Relaxed structures: Fm-3m KBr(100) on Fd-3m Si(110)

6 cells of KBr(100) on 6 of Si(110), with [011] along [1-1-1]; the film is strained by +1.6% and −4.2% in the plane and +0.4% along its normal. The learned potential PET-MAD placed the film on the substrate, for up to three pairs of terminations. DFT then relaxed up to 6 Å on each side of the interface, with the rest of the substrate held and the rest of the film rigid, and the same atoms of each slab alone.

The interface (36 Br, 12 H, 36 K and 144 Si atoms), relaxed in r2SCAN+rVV10:
228
Lattice="7.6806 5.431 0 -7.6806 10.862 0 0 0 56" pbc="T T F"
H 0.008 2.223 6.838
H -1.909 4.58 6.837
H 1.932 4.58 6.837
H 5.772 4.58 6.837
H -3.832 7.654 6.838
H 0.008 7.654 6.838
H 3.848 7.654 6.838
H -5.749 10.012 6.837
H -1.909 10.011 6.837
H 1.932 10.011 6.837
H -3.832 13.085 6.838
H 0.008 13.085 6.838
Si 0.008 1.355 8.054
Si -1.913 5.451 8.053
Si 1.927 5.451 8.053
Si 5.768 5.451 8.053
Si -3.832 6.786 8.054
Si 0.008 6.786 8.054
Si 3.849 6.786 8.054
Si -5.753 10.882 8.053
Si -1.913 10.882 8.053
Si 1.928 10.882 8.053
Si -3.832 12.217 8.054
Si 0.008 12.217 8.054
Si 0.006 2.723 9.954
Si 3.846 2.723 9.954
Si -1.913 4.077 9.952
Si 1.927 4.077 9.952
Si 5.767 4.077 9.952
Si -3.834 8.154 9.954
Si 0.006 8.154 9.954
Si 3.846 8.154 9.954
Si -5.754 9.508 9.952
Si -1.914 9.508 9.952
Si 1.927 9.508 9.952
Si 0.006 13.585 9.954
Si 0.004 1.359 11.866
Si -1.918 5.435 11.867
Si 1.922 5.435 11.867
Si 5.763 5.435 11.867
Si -3.836 6.79 11.866
Si 0.004 6.79 11.866
Si 3.844 6.79 11.866
Si -5.758 10.866 11.867
Si -1.918 10.866 11.867
Si 1.922 10.866 11.867
Si -3.836 12.221 11.866
Si 0.004 12.221 11.866
Si 0 2.716 13.781
Si 3.84 2.716 13.781
Si -1.92 4.073 13.781
Si 1.92 4.073 13.781
Si 5.76 4.073 13.781
Si -3.84 8.147 13.781
Si 0 8.146 13.781
Si 3.84 8.146 13.781
Si -5.76 9.504 13.781
Si -1.92 9.504 13.781
Si 1.92 9.504 13.781
Si 0 13.578 13.781
Si 0 1.358 15.701
Si -1.92 5.431 15.701
Si 1.92 5.431 15.701
Si 5.76 5.431 15.701
Si -3.84 6.789 15.701
Si 0 6.789 15.701
Si 3.84 6.789 15.701
Si -5.76 10.862 15.701
Si -1.92 10.862 15.701
Si 1.92 10.862 15.701
Si -3.84 12.22 15.701
Si 0 12.22 15.701
Si 0 2.716 17.621
Si 3.84 2.715 17.621
Si -1.92 4.073 17.621
Si 1.92 4.073 17.621
Si 5.76 4.073 17.621
Si -3.84 8.147 17.621
Si 0 8.146 17.621
Si 3.84 8.146 17.621
Si -5.76 9.504 17.621
Si -1.92 9.504 17.621
Si 1.92 9.504 17.621
Si 0 13.578 17.621
Si 0 1.358 19.541
Si -1.92 5.431 19.541
Si 1.92 5.431 19.541
Si 5.76 5.431 19.541
Si -3.84 6.789 19.541
Si 0 6.789 19.541
Si 3.84 6.789 19.541
Si -5.76 10.862 19.541
Si -1.92 10.862 19.541
Si 1.92 10.862 19.541
Si -3.84 12.22 19.541
Si 0 12.22 19.541
Si 0 2.716 21.461
Si 3.84 2.715 21.461
Si -1.92 4.073 21.461
Si 1.92 4.073 21.461
Si 5.76 4.073 21.461
Si -3.84 8.147 21.461
Si 0 8.146 21.461
Si 3.84 8.146 21.461
Si -5.76 9.504 21.461
Si -1.92 9.504 21.461
Si 1.92 9.504 21.461
Si 0 13.578 21.461
Si 0 1.358 23.381
Si -1.92 5.431 23.381
Si 1.92 5.431 23.381
Si 5.76 5.431 23.381
Si -3.84 6.789 23.381
Si 0 6.789 23.381
Si 3.84 6.789 23.381
Si -5.76 10.862 23.381
Si -1.92 10.862 23.381
Si 1.92 10.862 23.381
Si -3.84 12.22 23.381
Si 0 12.22 23.381
Si -0.006 2.703 25.32
Si -1.923 4.062 25.292
Si 1.916 4.07 25.328
Si 0.008 8.149 25.312
Si 3.841 8.138 25.321
Si -3.826 8.171 25.28
Si -5.773 9.488 25.284
Si -1.905 9.514 25.319
Si 1.928 9.521 25.325
Si -3.844 13.551 25.325
Si -0.013 13.559 25.326
Si -1.934 14.921 25.296
Si -1.929 5.411 27.22
Si 5.747 5.43 27.231
Si -3.802 6.8 27.196
Si -0.032 6.769 27.243
Si -5.775 10.903 27.172
Si 1.929 10.949 27.233
Si -0.02 1.365 27.26
Si 1.943 5.495 27.258
Si 3.857 6.839 27.285
Si -1.91 10.792 27.301
Si -3.824 12.209 27.269
Si -0.022 12.267 27.307
Si 1.927 3.626 28.626
Si -5.91 9.181 28.712
Si -1.944 14.504 28.714
Si -3.73 8.505 28.769
Si -0.128 8.524 28.775
Si 2.029 9.247 28.802
Si -1.94 3.888 28.983
Si -0.011 2.565 29.284
Si 3.873 7.931 29.385
Si -3.855 13.342 29.367
Si -0.054 13.344 29.448
Si -1.951 9.821 29.498
Br -1.901 5.203 31.019
K 1.445 4.299 32.533
K 5.149 6.986 32.522
K 2.481 10.664 32.468
K -3.762 11.572 32.528
K -1.201 8.159 32.618
Br -4.389 8.331 32.691
Br 0.679 1.201 32.836
Br 4.585 3.903 32.768
Br 1.905 7.479 32.787
K 0.091 14.325 32.798
Br -0.578 11.207 32.923
Br 1.281 4.366 35.907
Br 5.17 7.115 35.905
Br -1.25 7.931 35.941
Br 2.657 10.683 35.888
K 0.701 1.18 36.008
K 4.516 3.905 35.974
K 1.962 7.526 35.984
K -4.445 8.442 35.952
K -0.587 11.136 36.049
Br -3.789 11.595 35.973
K -1.875 4.806 36.093
Br 0.043 14.314 36.053
Br 0.683 1.19 39.262
Br 4.524 3.905 39.262
K 1.324 4.358 39.262
Br -1.877 4.81 39.262
K 5.164 7.073 39.262
Br 1.964 7.526 39.262
K -1.237 7.978 39.262
Br -4.437 8.431 39.262
K 2.604 10.694 39.262
Br -0.597 11.146 39.262
K -3.797 11.599 39.262
K 0.043 14.315 39.262
K 0.683 1.19 42.548
K 4.524 3.905 42.548
Br 1.324 4.358 42.548
K -1.877 4.81 42.548
Br 5.164 7.073 42.548
K 1.964 7.526 42.548
Br -1.237 7.978 42.548
K -4.437 8.431 42.548
Br 2.604 10.694 42.548
K -0.597 11.146 42.548
Br -3.797 11.599 42.548
Br 0.043 14.315 42.548
Br 0.691 1.191 45.823
Br 4.531 3.906 45.823
K 1.334 4.36 45.834
Br -1.869 4.812 45.823
K 5.174 7.075 45.834
Br 1.971 7.527 45.823
K -1.227 7.981 45.834
Br -4.429 8.432 45.823
K 2.614 10.696 45.834
Br -0.589 11.148 45.823
K -3.787 11.601 45.834
K 0.053 14.317 45.834
K 0.687 1.188 49.09
K 4.528 3.903 49.09
Br 1.327 4.357 49.121
K -1.873 4.809 49.09
Br 5.167 7.072 49.121
K 1.967 7.524 49.09
Br -1.233 7.977 49.121
K -4.433 8.429 49.09
Br 2.607 10.693 49.121
K -0.593 11.145 49.09
Br -3.794 11.598 49.121
Br 0.047 14.314 49.121

The strained slab of Fm-3m KBr(100) alone (36 Br and 36 K atoms), relaxed in r2SCAN+rVV10:
72
Lattice="7.6806 5.431 0 -7.6806 10.862 0 0 0 30.24" pbc="T T F"
Br 0.687 1.195 6.914
Br 4.526 3.908 6.916
K 1.321 4.359 6.939
Br -1.891 4.813 6.897
K 5.167 7.075 6.945
Br 1.963 7.529 6.913
Br -4.437 8.436 6.92
K 2.598 10.699 6.937
Br -0.598 11.152 6.913
K -3.792 11.601 6.943
K -1.233 7.984 6.955
K 0.043 14.319 6.952
K 0.682 1.201 10.202
K 4.521 3.91 10.197
Br 1.318 4.364 10.207
K -1.882 4.814 10.186
Br 5.159 7.081 10.209
K 1.957 7.532 10.195
Br -1.246 7.983 10.211
K -4.441 8.436 10.198
Br 2.597 10.698 10.208
K -0.604 11.152 10.198
Br -3.803 11.605 10.212
Br 0.04 14.324 10.211
Br 0.674 1.198 13.484
Br 4.514 3.914 13.484
K 1.314 4.367 13.484
Br -1.886 4.819 13.484
K 5.154 7.082 13.484
Br 1.954 7.535 13.484
K -1.246 7.987 13.484
Br -4.447 8.44 13.484
K 2.594 10.703 13.484
Br -0.606 11.155 13.484
K -3.807 11.608 13.484
K 0.034 14.323 13.484
K 0.674 1.198 16.77
K 4.514 3.914 16.77
Br 1.314 4.367 16.77
K -1.886 4.819 16.77
Br 5.154 7.082 16.77
K 1.954 7.535 16.77
Br -1.246 7.987 16.77
K -4.447 8.44 16.77
Br 2.594 10.703 16.77
K -0.606 11.155 16.77
Br -3.807 11.608 16.77
Br 0.034 14.323 16.77
Br 0.681 1.2 20.045
Br 4.522 3.915 20.045
Br -1.879 4.82 20.045
Br 1.962 7.536 20.045
Br -4.439 8.441 20.045
Br -0.599 11.157 20.045
K 1.324 4.369 20.056
K 5.164 7.084 20.056
K -1.236 7.989 20.056
K 2.604 10.705 20.056
K -3.796 11.61 20.056
K 0.044 14.326 20.056
K 0.678 1.197 23.312
K 4.518 3.912 23.312
Br 1.317 4.366 23.343
K -1.882 4.818 23.312
Br 5.158 7.081 23.343
K 1.958 7.533 23.312
Br -1.243 7.986 23.343
K -4.443 8.438 23.312
Br 2.597 10.702 23.343
K -0.602 11.154 23.312
Br -3.803 11.607 23.343
Br 0.037 14.322 23.343
